Relaxed crystal structures

SrRh2 (Fd-3m), relaxed in r2SCAN:
{"group": "Fd-3m", "origin": 2, "cell": {"a": 7.694}, "sites": [["Sr", "8a", 0.125, 0.125, 0.125], ["Rh", "16d", 0.5, 0.5, 0.5]]}

LaOs2 (Fd-3m), relaxed in r2SCAN:
{"group": "Fd-3m", "origin": 2, "cell": {"a": 7.723}, "sites": [["La", "8a", 0.125, 0.125, 0.125], ["Os", "16d", 0.5, 0.5, 0.5]]}

ThRu2 (Fd-3m), relaxed in r2SCAN:
{"group": "Fd-3m", "origin": 2, "cell": {"a": 7.639}, "sites": [["Th", "8a", 0.125, 0.125, 0.125], ["Ru", "16d", 0.5, 0.5, 0.5]]}

YbRh2 (Fd-3m), relaxed in r2SCAN:
{"group": "Fd-3m", "origin": 2, "cell": {"a": 7.462}, "sites": [["Yb", "8a", 0.125, 0.125, 0.125], ["Rh", "16d", 0.5, 0.5, 0.5]]}

YOs2 (Fd-3m), relaxed in r2SCAN:
{"group": "Fd-3m", "origin": 2, "cell": {"a": 7.545}, "sites": [["Y", "8a", 0.125, 0.125, 0.125], ["Os", "16d", 0.5, 0.5, 0.5]]}
